Relaxed surfaces of HfSnS3 (Pnma)

Miller indices refer to the conventional cell with roughly a = 9.1 Å, b = 3.7 Å, c = 13.8 Å. A slab's termination, or an adsorbate's site, needn't be the most stable one. Unless it was free, the lattice is the bulk crystal's, which may come from another functional.

A (101) slab (8 Hf, 24 S and 8 Sn atoms), relaxed in r2SCAN+rVV10:
40
Lattice="3.694 0 0 0 16.6777 0 0 0 32.3353" pbc="T T F"
Sn 0.923 16.077 7.674
S 2.77 0.968 8.542
S 0.923 6.674 9.753
S 0.923 14.805 9.918
Sn 0.923 4.043 10.213
Hf 2.77 16.354 10.76
S 2.77 9.479 11.335
Hf 2.77 6.964 11.456
S 0.923 1.246 11.58
S 2.77 4.442 11.958
S 0.923 12.218 12.772
Hf 0.923 9.747 13.092
S 2.77 15.355 13.061
S 0.923 7.163 13.243
Hf 0.923 0.244 13.959
Sn 2.77 12.559 14.569
S 2.77 1.739 14.788
S 2.77 9.899 14.841
Sn 0.923 4.801 15.162
S 0.923 15.545 16.049
S 2.77 6.243 16.286
Sn 2.77 0.31 17.174
S 0.923 3.372 17.547
S 0.923 11.89 17.495
Sn 0.923 9.23 17.766
Hf 2.77 4.866 18.376
S 2.77 14.625 19.093
Hf 2.77 12.042 19.244
S 0.923 6.434 19.274
S 2.77 9.571 19.563
S 0.923 0.669 20.378
S 2.77 3.865 20.755
Hf 0.923 14.824 20.88
S 0.923 12.309 21
Hf 0.923 5.435 21.575
Sn 2.77 1.068 22.122
S 2.77 6.984 22.417
S 2.77 15.114 22.582
S 0.923 4.143 23.794
Sn 2.77 5.712 24.661

A (001) slab (4 Hf, 12 S and 4 Sn atoms), relaxed in r2SCAN+rVV10:
20
Lattice="3.694 0 0 0 9.2324 0 0 0 27.9403" pbc="T T F"
S 2.77 6.653 7.488
Sn 0.923 5.01 8.314
S 0.923 0.189 8.967
Hf 2.77 7.818 9.689
S 2.77 3.035 10.452
S 0.923 6.276 10.581
Hf 0.923 1.459 11.184
S 2.77 9.084 11.945
Sn 2.77 4.187 12.925
S 0.923 2.452 13.509
S 0.923 7.068 14.431
Sn 2.77 8.804 15.015
S 2.77 4.467 15.995
Hf 0.923 6.075 16.756
S 0.923 1.66 17.359
S 2.77 7.651 17.488
Hf 2.77 3.202 18.252
S 0.923 4.805 18.973
Sn 0.923 0.393 19.626
S 2.77 2.036 20.453

A (100) slab (8 Hf, 24 S and 8 Sn atoms), relaxed in r2SCAN+rVV10:
40
Lattice="3.694 0 0 0 13.8891 0 0 0 37.2705" pbc="T T F"
Sn 0.923 2.316 7.587
S 0.923 13.848 8.637
S 2.77 3.052 9.212
Hf 2.77 0.682 10.255
S 2.77 12.394 11.484
S 0.923 1.484 11.821
Sn 0.923 4.58 12.195
Hf 0.923 13.116 13.13
S 0.923 7.037 13.303
S 2.77 3.944 13.873
S 0.923 10.873 14.187
S 2.77 0.063 14.652
Hf 2.77 6.297 14.849
Sn 2.77 11.546 15.891
S 2.77 8.433 16.218
S 0.923 5.471 16.459
Sn 0.923 2.382 16.725
Hf 0.923 7.628 17.824
S 0.923 13.808 17.899
S 2.77 2.994 18.446
S 0.923 9.939 18.824
Hf 2.77 0.683 19.446
S 2.77 6.864 19.371
Sn 2.77 9.327 20.545
S 2.77 12.415 20.812
S 0.923 1.488 21.053
Sn 0.923 4.601 21.379
Hf 0.923 13.241 22.421
S 0.923 7.008 22.619
S 2.77 3.928 23.083
S 0.923 10.889 23.397
S 2.77 0.093 23.967
Hf 2.77 6.172 24.14
Sn 2.77 11.524 25.075
S 2.77 8.428 25.45
S 0.923 5.45 25.786
Hf 0.923 7.626 27.015
S 0.923 9.997 28.058
S 2.77 6.904 28.633
Sn 2.77 9.26 29.684

A (110) slab (16 Hf, 48 S and 16 Sn atoms), relaxed in r2SCAN+rVV10:
80
Lattice="9.944 0 0 0 13.8891 0 0 0 28.6213" pbc="T T F"
S 6.684 7.984 7.15
Sn 6.586 12.145 7.582
S 9.112 4.268 7.943
S 8.044 0.337 8.085
S 3.971 10.041 8.17
Hf 7.741 6.183 8.314
S 4.572 13.622 8.692
Hf 4.828 7.896 8.832
S 1.112 12.472 9.044
Sn 1.675 9.639 9.163
Sn 6.063 1.721 9.335
S 5.698 5.416 9.27
S 2.649 7.007 9.64
S 7.715 11.028 9.663
Hf 2.494 0.418 9.973
S 3.342 2.714 9.95
Hf 8.945 13.179 10.118
Sn 0.046 4.556 10.321
S 8.756 7.006 10.317
S 0.282 1.413 10.819
Sn 5.553 11.545 11.033
S 5.543 8.457 11.076
S 6.786 0.093 11.472
Hf 6.67 6.123 11.563
S 7.72 3.895 11.736
S 2.36 9.988 11.675
Hf 3.212 7.66 12.003
S 3.162 13.74 12.2
Sn 4.166 2.46 12.372
S 4.458 5.449 12.564
S 9.684 12.397 12.584
Sn 0.063 9.401 12.746
S 1.15 6.881 13.15
Hf 0.941 0.685 13.189
S 6.614 10.882 13.385
S 1.887 3.002 13.515
S 7.448 6.964 13.74
Hf 7.549 13.144 13.726
Sn 8.571 4.48 14.114
S 8.754 1.461 14.3
S 4.104 8.405 14.321
Sn 4.287 11.425 14.508
S 5.41 0.019 14.881
Hf 5.309 6.199 14.895
S 1.027 9.947 15.107
S 6.244 3.937 15.236
Hf 1.972 7.63 15.433
S 1.763 13.825 15.472
Sn 2.851 2.457 15.875
S 3.173 5.452 16.037
S 8.399 12.394 16.058
Sn 8.691 9.404 16.249
S 9.695 6.795 16.421
Hf 9.646 0.715 16.618
S 0.553 3.044 16.947
S 5.137 10.839 16.886
S 6.072 7.038 17.15
Hf 6.188 13.067 17.058
S 7.315 1.513 17.545
Sn 7.305 4.601 17.588
S 2.631 8.358 17.802
S 4.101 0.062 18.304
Sn 2.868 11.5 18.3
Hf 3.913 6.234 18.503
Hf 0.419 7.362 18.648
S 9.515 9.658 18.671
S 0.265 0.062 18.981
S 5.142 4.084 18.958
Sn 6.795 8.665 19.287
S 7.16 12.361 19.352
Sn 1.239 2.695 19.459
S 1.802 5.528 19.577
Hf 8.029 0.951 19.79
S 8.286 6.678 19.93
Hf 5.117 13.127 20.308
S 8.886 3.097 20.451
S 4.813 7.281 20.536
S 3.746 11.213 20.678
Sn 6.272 5.201 21.039
S 6.174 1.039 21.472

A (210) slab (16 Hf, 48 S and 16 Sn atoms), relaxed in r2SCAN+rVV10:
80
Lattice="11.8246 0 0 0 13.8891 0 0 0 25.3147" pbc="T T F"
S 10.133 8.23 7.465
S 4.22 12.604 7.465
Sn 4.763 9.801 7.675
S 7.303 10.176 7.728
S 1.391 10.658 7.728
Sn 10.675 11.033 7.675
S 1.654 7.258 8.203
S 7.566 13.575 8.203
S 5.559 7.046 8.521
Hf 7.87 7.916 8.512
Hf 1.957 12.918 8.512
S 11.471 13.788 8.521
Hf 5.301 0.48 8.844
Hf 11.213 6.464 8.844
S 2.88 1.374 9.004
S 8.792 5.571 9.004
Sn 8.647 1.789 9.156
S 6.203 2.782 9.152
S 0.291 4.163 9.152
Sn 2.735 5.156 9.156
Sn 1.864 9.221 10.204
Sn 7.776 11.612 10.204
S 4.414 9.937 10.253
S 10.326 10.896 10.253
S 7.794 8.483 10.836
S 1.881 12.35 10.836
Hf 5.318 7.703 10.93
Hf 11.23 13.131 10.93
S 11.143 7.054 11.155
S 5.231 13.78 11.155
S 8.92 0.086 11.406
S 3.007 6.858 11.406
Hf 2.872 0.837 11.459
Hf 8.784 6.108 11.459
Sn 6.083 2.556 11.784
Sn 0.17 4.388 11.784
S 0.439 1.464 11.886
S 6.351 5.48 11.886
S 3.589 3.06 12.025
S 9.501 3.884 12.025
S 2.324 10.005 13.29
S 8.236 10.829 13.29
S 5.473 8.409 13.429
S 11.385 12.425 13.429
Sn 11.654 9.501 13.531
Sn 5.742 11.333 13.531
S 8.817 7.031 13.909
Hf 3.04 7.781 13.855
Hf 8.952 13.052 13.855
S 2.905 13.803 13.909
S 6.594 0.11 14.16
S 0.682 6.835 14.16
Hf 0.594 0.758 14.385
Hf 6.506 6.186 14.385
S 9.943 1.539 14.479
S 4.031 5.406 14.479
Sn 4.049 2.277 15.111
S 1.499 2.993 15.062
S 7.411 3.952 15.062
Sn 9.961 4.668 15.111
Sn 9.09 8.733 16.159
S 11.534 9.727 16.163
S 5.621 11.107 16.163
Sn 3.178 12.1 16.159
S 3.033 8.318 16.311
S 8.945 12.515 16.311
Hf 0.611 7.425 16.471
Hf 6.524 13.409 16.471
S 0.353 0.101 16.793
Hf 9.867 0.971 16.802
Hf 3.955 5.974 16.802
S 6.265 6.844 16.793
S 4.258 0.314 17.111
S 10.17 6.631 17.111
Sn 1.15 2.856 17.639
S 10.434 3.231 17.587
S 4.522 3.713 17.587
Sn 7.062 4.088 17.639
S 7.604 1.285 17.85
S 1.692 5.66 17.85

A (012) slab (16 Hf, 48 S and 16 Sn atoms), relaxed in r2SCAN+rVV10:
80
Lattice="9.2324 0 0 0 15.7318 0 0 0 29.4366" pbc="T T F"
S 8.964 0.667 7.473
S 1.764 8.83 8.129
S 6.637 13.767 8.203
Hf 1.171 1.884 8.929
Sn 0 6.654 9.062
Sn 0.234 10.604 9.093
S 2.159 4.045 9.229
S 4.641 7.144 9.168
Hf 7.923 15.314 9.455
S 2.931 0.489 9.751
S 7.339 5.005 10.079
S 7.859 8.563 10.07
Hf 3.011 8.605 10.213
Sn 5.111 13.396 10.154
Sn 3.981 2.893 10.654
S 0.263 13.934 10.703
S 8.934 1.682 10.778
Hf 6.137 6.969 11.055
S 1.958 10.749 11.055
S 6.285 15.389 11.378
S 1.546 7.161 11.503
S 6.749 11.786 11.549
Hf 1.509 0.175 11.904
Sn 8.866 4.517 12.099
S 4.683 8.775 12.198
S 4.555 5.32 12.395
Sn 0.284 9.419 12.586
Hf 7.775 13.751 12.673
S 2.53 2.275 12.803
S 3.076 14.387 13.033
S 7.674 6.668 13.224
S 7.084 3.044 13.362
Sn 5.027 11.436 13.488
Hf 3.222 7.154 13.558
S 9.092 15.696 13.768
S 0.182 12.238 13.939
Sn 4.24 0.877 14.165
Hf 6.147 5.1 14.366
S 2.113 9.177 14.509
S 6.263 13.637 14.65
S 1.647 5.624 14.787
S 6.73 10.084 14.927
Hf 1.531 14.16 15.071
Sn 8.857 2.652 15.271
S 4.799 7.023 15.498
S 4.476 3.565 15.669
Sn 0.411 7.824 15.949
Hf 7.838 12.107 15.879
S 2.468 0.485 16.075
S 3.058 12.593 16.213
S 7.693 4.874 16.403
S 7.146 1.254 16.634
Hf 3.159 5.509 16.763
Sn 4.9 9.842 16.851
S 9.171 13.941 17.042
S 0.066 10.486 17.238
Sn 4.249 14.744 17.338
Hf 6.125 3.354 17.532
S 2.132 7.475 17.887
S 6.162 12.099 17.934
S 1.669 3.871 18.058
S 6.574 8.512 18.382
Hf 1.521 12.292 18.381
S 4.318 1.847 18.659
S 4.879 5.326 18.734
Sn 8.597 0.636 18.782
Hf 7.627 10.656 19.224
Sn 0.494 5.865 19.282
S 3.243 10.698 19.367
S 2.722 14.256 19.358
S 7.547 3.04 19.685
Hf 3.307 3.946 19.981
S 6.776 15.216 20.207
Sn 4.85 8.656 20.343
S 0.025 12.116 20.269
Sn 4.616 12.607 20.375
Hf 5.788 1.645 20.507
S 2.021 5.494 21.234
S 6.38 10.431 21.307
S 4.348 2.862 21.964

A (103) slab (12 Hf, 36 S and 12 Sn atoms), relaxed in r2SCAN+rVV10 with the first 34 atoms held:
60
Lattice="3.694 0 0 0 30.9846 0 0 0 31.3037" pbc="T T F"
S 2.77 7.376 11.859
Hf 0.923 1.014 12.796
S 2.77 2.74 12.798
S 2.77 30.204 12.779
S 0.923 14.945 12.896
S 2.77 18.16 12.941
S 2.77 11.928 13.08
S 0.923 27.31 14.086
S 0.923 21.077 14.224
S 2.77 24.292 14.269
S 0.923 5.513 14.368
Hf 2.77 7.239 14.369
S 0.923 9.034 14.386
S 0.923 0.877 15.307
Sn 2.77 28.575 15.414
Sn 2.77 2.698 15.527
Hf 2.77 22.111 15.607
Hf 0.923 25.38 15.697
Sn 0.923 13.808 15.777
Sn 0.923 18.915 15.89
S 2.77 15.629 15.997
S 2.77 7.472 16.917
Hf 0.923 9.266 16.935
S 2.77 10.993 16.936
S 0.923 23.198 17.035
S 2.77 26.413 17.08
S 2.77 20.181 17.218
S 0.923 4.578 18.224
S 2.77 1.56 18.408
S 0.923 29.33 18.363
S 0.923 13.766 18.506
Hf 2.77 15.492 18.507
S 0.923 17.287 18.525
S 0.923 9.13 19.445
Sn 0.923 28.221 7.75
S 2.77 30.014 7.693
S 0.923 19.156 10.014
S 0.923 12.835 10.077
S 2.77 16.046 10.103
S 0.923 0.836 10.245
Hf 2.77 30.054 10.235
S 0.923 28.286 10.319
Hf 2.77 13.907 11.444
Hf 0.923 17.151 11.483
Sn 2.77 20.296 11.471
Sn 0.923 10.757 11.722
Sn 0.923 5.526 11.755
Sn 2.77 10.98 19.548
Sn 2.77 5.748 19.581
Sn 0.923 27.194 19.833
Hf 2.77 30.339 19.82
Hf 0.923 2.598 19.86
S 2.77 19.204 20.984
S 2.77 15.67 21.059
Hf 0.923 17.437 21.069
S 0.923 0.459 21.201
S 2.77 3.671 21.227
S 2.77 28.334 21.29
S 0.923 17.476 23.611
Sn 2.77 19.269 23.554

A (102) slab (8 Hf, 24 S and 8 Sn atoms), relaxed in r2SCAN+rVV10 with the first 20 atoms held:
40
Lattice="3.694 0 0 0 23.1054 0 0 0 29.6389" pbc="T T F"
S 0.923 12.872 12.824
Sn 0.923 5.442 13.05
S 2.77 22.11 13.037
Hf 0.923 0.767 13.375
S 2.77 16.028 13.444
S 2.77 7.195 13.593
S 2.77 2.466 13.686
S 0.923 19.029 13.804
Sn 0.923 10.447 14.076
Hf 2.77 13.642 14.37
Hf 0.923 16.842 15.044
Sn 2.77 20.036 15.337
S 2.77 11.454 15.609
S 0.923 4.912 15.727
S 0.923 0.183 15.821
Hf 2.77 6.611 16.038
S 0.923 14.456 15.969
Sn 2.77 1.936 16.363
S 0.923 8.373 16.376
S 2.77 17.611 16.589
Sn 0.923 21.049 7.738
S 2.77 22.826 7.998
S 0.923 20.665 10.279
Hf 2.77 22.417 10.507
S 0.923 1.051 10.833
S 0.923 20.275 18.396
S 2.77 6.389 18.584
Hf 0.923 8.142 18.888
S 2.77 0.227 19.012
S 2.77 9.876 19.173
S 0.923 3.239 19.344
Sn 0.923 17.871 19.379
Hf 2.77 20.93 20.035
Hf 0.923 0.997 20.614
Sn 2.77 4.143 20.889
S 2.77 18.677 21.057
S 0.923 7.623 21.387
S 0.923 21.78 21.592
Sn 2.77 9.392 21.709
S 2.77 1.831 22.149

A (111) slab (16 Hf, 48 S and 16 Sn atoms), relaxed in r2SCAN+rVV10 with the first 30 atoms held:
80
Lattice="9.944 0 0 1.3722 14.3063 0 0 0 28.357" pbc="T T F"
S 9.353 11.823 11.99
S 8.994 4.638 12.117
Hf 8.062 6.966 12.308
S 6.809 9.196 12.342
Sn 5.625 2.961 12.364
Hf 2.404 1.157 12.64
Hf 10.284 13.971 12.904
S 5.88 5.932 13.202
Hf 4.626 8.163 13.237
Sn 7.064 12.167 13.181
S 3.695 10.49 13.427
S 3.336 3.306 13.554
S 0.221 1.655 13.913
S 6.792 0.142 14.198
S 2.506 7.139 14.159
Sn 1.405 9.631 14.321
Sn 9.911 4.675 14.553
S 8.81 7.167 14.715
S 4.524 14.165 14.676
S 11.095 12.651 14.962
S 7.981 11 15.32
S 7.621 3.816 15.447
Hf 6.69 6.143 15.638
Sn 4.253 2.139 15.693
S 5.437 8.374 15.672
Hf 1.032 0.335 15.97
Hf 8.912 13.149 16.234
S 4.507 5.11 16.532
Sn 5.691 11.345 16.51
Hf 3.254 7.341 16.566
S 5.202 8.577 7.513
Sn 3.775 10.721 7.528
S 5.783 1.17 7.946
S 2.334 0.383 8.023
S 1.702 8.996 8.192
Sn 3.188 6.942 8.357
S 10.905 12.621 8.559
S 10.475 5.764 8.711
Sn 7.104 2.996 8.946
S 8.207 10.001 8.865
Hf 9.585 7.98 9.281
Hf 3.894 1.661 9.392
Sn 8.617 12.776 9.624
Hf 0.553 0.209 9.676
Hf 6.12 9.054 9.765
S 4.866 11.256 9.842
S 7.381 6.82 9.862
S 4.881 3.894 10.018
S 1.645 2.411 10.591
S 8.296 0.927 10.729
S 3.909 7.94 10.82
Sn 2.67 10.413 10.976
Sn 1.331 5.373 11.122
S 4.569 0.551 11.445
S 10.277 7.985 11.572
S 2.597 13.374 11.719
S 2.235 9.594 16.823
S 1.972 2.431 16.908
S 8.739 0.915 17.189
S 6.753 13.756 17.418
S 1.186 6.238 17.526
Sn 8.397 3.813 18.008
Sn 9.951 8.674 18.048
S 7.347 6.324 18.109
S 3.059 13.32 18.107
S 9.681 11.878 18.249
Hf 5.249 5.158 18.836
S 4.204 7.612 18.949
S 6.453 10.422 18.855
S 6.224 3.003 19.003
Sn 2.77 1.271 19.241
Hf 10.792 14.048 19.227
Hf 7.457 12.64 19.468
Hf 2.195 6.556 19.683
Sn 4.249 11.301 19.951
S 3.334 4.549 20.349
S 0.56 1.519 20.394
S 10.736 8.305 20.465
S 5.54 13.183 20.885
S 9.026 13.843 20.872

A (213) slab (20 Hf, 60 S and 20 Sn atoms), relaxed in r2SCAN+rVV10 with the first 48 atoms held:
100
Lattice="11.8246 0 0 -4.9005 16.3638 0 0 0 29.3731" pbc="T T F"
Sn 4.355 10.448 11.875
S 6.858 11.166 11.894
S -1.962 15.678 11.964
S 3.671 2.868 12.081
S 0.945 11.971 12.396
S 1.677 15.525 12.513
S 9.583 3.673 12.583
Sn 0.261 4.391 12.602
Hf -4.321 16.081 12.778
Sn -1.557 12.305 13.032
S 6.387 5.062 13.222
Hf 8.8 5.961 13.27
S -0.665 6.869 13.273
S 4.141 13.157 13.361
S 9.991 0.157 13.564
S 2.973 6.444 13.652
Hf 5.333 7.353 13.655
S 7.746 8.252 13.703
Sn 3.865 1.009 13.893
Hf 1.729 13.596 14.147
Sn 2.047 8.923 14.323
S 4.55 9.641 14.342
S 7.555 14.153 14.412
S 1.363 1.343 14.529
S -1.363 10.446 14.844
S 7.275 2.148 15.031
S -0.631 14 14.961
Sn 9.777 2.866 15.05
Hf 5.195 14.556 15.226
Sn 7.96 10.78 15.48
S 4.079 3.536 15.67
Hf 6.492 4.436 15.718
S 8.851 5.344 15.721
S 1.833 11.632 15.809
S 2.783 14.996 16.012
S 0.665 4.919 16.1
Hf 3.025 5.828 16.103
S 5.438 6.727 16.151
Sn -3.344 15.847 16.341
Hf -0.579 12.071 16.595
Sn -0.261 7.398 16.771
S 2.242 8.116 16.79
S 5.247 12.628 16.86
S 5.979 16.181 16.977
S 8.154 8.921 17.292
S -2.939 12.475 17.409
S 4.967 0.623 17.479
Sn 7.469 1.341 17.498
S 5.592 15.439 7.361
Sn 3.245 15.656 8.151
S 1.734 0.492 8.357
S 7.166 9.46 8.806
Hf 11.363 0.087 9.335
S 5.117 0.942 9.467
Sn 8.184 11.546 9.657
S 3.232 13.584 9.873
S 9.005 0.749 10.148
S 0.159 5.41 10.179
Hf 2.86 1.153 10.395
Sn 2.559 6.456 10.586
Sn 0.785 13.917 10.623
S 8.714 6.574 10.772
S 1.446 8.637 10.801
S 6.506 14.591 10.922
Hf -0.764 7.578 10.997
S -1.894 9.855 11.037
Hf 7.582 8.805 11.098
S 0.434 1.694 11.201
S 5.172 7.929 11.249
Sn 6.126 2.166 11.359
Hf 4.07 15.082 11.668
Hf 2.907 13.04 17.681
S 1.752 2.057 17.948
Sn 5.714 9.665 18.036
S -0.41 10.119 18.141
Hf 4.217 2.905 18.156
S 6.556 3.804 18.191
S 10.285 3.353 18.411
S 0.432 13.552 18.429
Hf 0.824 4.5 18.55
S 3.188 5.232 18.604
Sn 6.158 14.395 18.9
Hf -2.853 10.623 18.97
S -0.257 6.571 19.243
S 2.831 11.069 19.293
Sn 9.023 5.43 19.417
S 3.635 14.629 19.457
S 6.736 10.866 19.929
Hf 0.464 11.699 20.04
S -2.356 15.393 20.021
Sn 0.055 16.119 19.999
Hf 1.826 1.292 20.233
S 4.082 2.252 20.606
Hf 10.584 2.741 20.708
S 11.313 0.456 20.843
S 0.937 3.668 21.009
S -1.683 11.14 21.035
Sn 3.625 12.647 21.242
S 8.978 4.186 21.656
S 1.243 12.919 21.939

A (112) slab (16 Hf, 48 S and 16 Sn atoms), relaxed in r2SCAN+rVV10:
80
Lattice="9.944 0 0 2.7445 15.4906 0 0 0 27.1619" pbc="T T F"
S 9.287 0.142 7.372
S 2.348 1.911 7.483
S 8.875 9.375 7.487
S 5.825 2.675 7.634
S 6.793 13.338 8.192
Hf 7.442 11.048 8.369
Sn 7.134 0.133 8.648
S 5.314 10.046 8.714
Hf 0.532 1.399 9.012
Sn 7.093 4.308 9.016
Hf 3.875 2.816 9.123
Sn 2.984 7.989 9.078
Sn 4.478 12.62 9.068
S 10.681 6.623 9.254
S 11.677 10.108 9.5
Hf 9.615 8.776 9.792
S 4.859 4.842 10.248
S 8.281 1.868 10.315
S 1.644 3.266 10.461
S 7.3 7.615 10.516
S 10.745 13.707 10.536
S 8.245 10.915 10.609
S 3.977 15.251 10.677
S 4.552 1.242 10.837
Hf 5.992 9.736 11.221
S 4.985 11.975 11.63
Sn 8.474 13.716 11.743
Sn 1.35 5.996 11.756
S 3.893 8.49 11.75
Hf 11.647 15.455 12.017
Hf 2.385 1.577 12.166
Sn 2.659 10.886 12.187
Sn 5.653 3.341 12.296
S 10.203 8.442 12.322
S 8.997 5.025 12.395
Hf 8.092 7.273 12.822
S 6.807 0.196 13.326
S 10.151 1.722 13.463
S 3.359 3.42 13.507
S 6.811 9.415 13.543
S 5.878 6.076 13.619
S 9.33 12.07 13.655
S 2.537 13.769 13.698
S 5.881 15.295 13.836
Hf 4.596 8.218 14.34
S 2.485 7.049 14.84
S 3.691 10.465 14.767
Sn 7.035 12.149 14.866
Sn 10.03 4.604 14.975
Hf 10.303 13.913 14.996
Hf 1.042 0.036 15.145
Sn 4.215 1.775 15.419
S 8.795 7 15.412
Sn 11.338 9.495 15.406
S 7.704 3.515 15.532
Hf 6.697 5.755 15.941
S 8.137 14.249 16.324
S 8.712 0.239 16.485
S 1.943 1.784 16.626
S 4.444 4.575 16.553
S 5.389 7.876 16.646
S 11.045 12.224 16.701
S 4.407 13.622 16.847
S 7.829 10.649 16.913
Hf 3.073 6.714 17.37
S 1.012 5.383 17.662
S 2.007 8.867 17.908
Hf 8.813 12.674 18.038
Sn 8.211 2.87 18.094
Sn 9.705 7.501 18.084
Sn 5.595 11.183 18.146
Hf 12.156 14.091 18.15
S 7.374 5.445 18.447
Sn 5.554 15.358 18.514
Hf 5.246 4.443 18.793
S 5.896 2.153 18.97
S 6.864 12.815 19.528
S 3.814 6.115 19.675
S 10.34 13.58 19.679
S 3.401 15.349 19.79

A (113) slab (16 Hf, 48 S and 16 Sn atoms), relaxed in r2SCAN+rVV10:
80
Lattice="9.944 0 0 4.1167 17.285 0 0 0 26.9416" pbc="T T F"
S 11.949 16.788 7.34
S 10.742 8.326 7.653
S 1.174 0.536 7.839
S 4.714 10.625 7.766
S 4.518 1.596 8.111
Sn 9.856 16.336 8.598
Sn 4.039 12.792 8.655
S 7.155 7.992 9.096
Hf 9.145 9.314 9.078
Hf 9.184 0.126 9.218
S 8.037 11.429 9.254
Hf 2.563 1.423 9.621
Sn 11.442 6.941 9.678
Sn 5.828 2.912 9.795
Hf 5.859 10.136 9.846
S 10.896 13.926 10.106
S 9.133 5.316 10.259
S 6.903 0.321 10.615
S 3.799 8.764 10.555
S 3.996 15.525 10.609
S 10.246 1.747 10.89
S 5.047 12.203 10.969
S 3.56 3.259 11.054
S 7.317 16.924 11.084
S 10.087 8.628 11.172
Sn 8.598 13.562 11.199
Hf 7.959 7.112 11.466
Sn 2.764 11.038 11.686
S 5.803 5.953 11.834
Hf 11.658 15.445 11.875
S 6.78 9.318 12.274
Hf 5.129 17.037 12.396
Sn 9.974 4.336 12.474
Hf 4.673 8.067 12.79
Sn 4.263 1.55 12.91
S 9.424 11.758 12.93
S 7.646 3.114 13.032
S 2.527 6.72 13.241
S 9.553 15.386 13.182
S 12.518 13.522 13.305
S 12.859 16.965 13.636
S 8.79 6.482 13.7
S 5.88 15.101 13.76
S 3.671 10.088 13.91
S 1.893 1.444 14.012
Sn 7.053 11.652 14.032
Hf 6.643 5.135 14.152
Sn 11.286 8.866 14.468
Hf 10.304 13.45 14.546
S 4.536 3.884 14.667
S 5.513 7.249 15.107
Hf 3.775 15.042 15.067
Sn 8.552 2.164 15.255
Hf 3.358 6.09 15.476
Sn 6.835 16.925 15.742
S 1.229 4.574 15.769
S 7.756 9.943 15.888
S 8.116 13.563 15.858
S 6.27 0.999 15.972
S 11.015 11.455 16.052
S 4.413 12.881 16.327
S 11.437 14.962 16.332
S 7.517 4.438 16.387
S 2.183 7.886 16.683
S 4.537 16.561 16.836
Hf 5.458 3.066 17.096
Sn 5.489 10.29 17.146
Sn 9.819 6.261 17.263
Hf 8.754 11.779 17.321
S 3.28 1.773 17.688
Hf 12.076 13.076 17.724
S 4.161 5.21 17.845
Hf 2.171 3.888 17.863
Sn 7.277 0.41 18.286
Sn 5.577 14.151 18.343
S 6.798 11.606 18.831
S 10.142 12.666 19.103
S 6.602 2.577 19.176
S 10.519 4.876 19.289
S 3.484 13.699 19.602
